Relaxed structures: I4/mcm Mo5Si3(100) on Fm-3m TaN(100)

2 cells of Mo5Si3(100) on 10 of TaN(100), with [001] along [01-2]; the film is strained by +1.9% and +0.3% in the plane and −0.5% along its normal. The learned potential PET-MAD placed the film on the substrate, for up to three pairs of terminations. DFT then relaxed up to 6 Å on each side of the interface, with the rest of the substrate held and the rest of the film rigid, and the same atoms of each slab alone.

The strained slab of I4/mcm Mo5Si3(100) alone (60 Mo and 36 Si atoms), relaxed in r2SCAN+rVV10:
96
Lattice="3.1032 9.3095 0 -9.3095 3.1032 0 0 0 28" pbc="T T F"
Mo -2.659 2.088 6.971
Mo -0.438 3.932 6.973
Mo -1.108 6.742 6.971
Mo 1.114 8.587 6.973
Si -0.275 1.291 7.507
Si -2.823 4.727 7.505
Si 1.277 5.946 7.507
Si -1.271 9.382 7.505
Mo -4.44 2.68 8.596
Mo -7.966 6.442 8.597
Mo -2.888 7.335 8.596
Mo -6.414 11.097 8.597
Si -6.203 4.561 9.022
Si -5.428 6.889 9.018
Si -4.652 9.215 9.022
Si -3.876 11.543 9.018
Mo -1.549 3.01 9.252
Mo -0.773 5.337 9.252
Mo 0.003 7.664 9.252
Mo 0.778 9.991 9.252
Mo -8.667 4.089 9.926
Mo -3.74 5.033 9.924
Mo -7.116 8.744 9.926
Mo -2.188 9.688 9.924
Si -3.487 2.362 10.868
Si 0.389 3.657 10.868
Si -1.935 7.017 10.868
Si 1.94 8.311 10.868
Mo -5.905 3.166 11.332
Mo -6.503 5.956 11.332
Mo -4.353 7.821 11.332
Mo -4.951 10.61 11.332
Mo -1.187 1.596 11.867
Mo -1.91 4.423 11.867
Mo 0.365 6.251 11.867
Mo -0.359 9.078 11.867
Si -8.135 3.918 12.4
Si -4.27 5.203 12.398
Si -6.584 8.572 12.4
Si -2.719 9.858 12.398
Mo -4.024 2.54 13.27
Mo 0.925 3.479 13.27
Mo -2.472 7.195 13.27
Mo 2.476 8.134 13.27
Si -1.549 3.011 13.999
Mo -6.201 4.559 14.009
Si -0.774 5.338 14.002
Mo -5.426 6.887 13.995
Si 0.002 7.666 13.999
Mo -4.65 9.214 14.009
Si 0.778 9.993 14.002
Mo -3.874 11.542 13.995
Mo 0.149 1.153 14.732
Mo -3.248 4.866 14.733
Mo 1.7 5.807 14.732
Mo -1.696 9.521 14.733
Si -5.028 2.844 15.603
Si -7.378 6.271 15.601
Si -3.477 7.499 15.603
Si -5.827 10.926 15.601
Mo -2.669 2.092 16.133
Mo -0.424 3.93 16.131
Mo -1.118 6.747 16.133
Mo 1.127 8.584 16.131
Mo -7.25 3.621 16.677
Mo -5.157 5.5 16.68
Mo -5.699 8.275 16.677
Mo -3.606 10.155 16.68
Si -0.359 1.319 17.124
Si -2.738 4.697 17.125
Si 1.193 5.973 17.124
Si -1.187 9.352 17.125
Mo -4.524 2.708 18.085
Mo -7.885 6.419 18.085
Mo -2.973 7.362 18.085
Mo -6.333 11.074 18.085
Mo -1.549 3.009 18.728
Mo -0.774 5.337 18.728
Mo 0.003 7.664 18.728
Mo 0.778 9.992 18.728
Si -6.203 4.562 18.977
Si -5.427 6.89 18.974
Si -4.652 9.217 18.977
Si -3.875 11.545 18.974
Mo -8.746 4.118 19.429
Mo -3.659 5.002 19.433
Mo -7.194 8.772 19.429
Mo -2.108 9.657 19.433
Si -3.581 2.392 20.446
Si 0.477 3.623 20.441
Si -2.03 7.046 20.446
Si 2.029 8.278 20.441
Mo -1.281 1.628 21.063
Mo -1.817 4.395 21.065
Mo 0.271 6.283 21.063
Mo -0.265 9.05 21.065
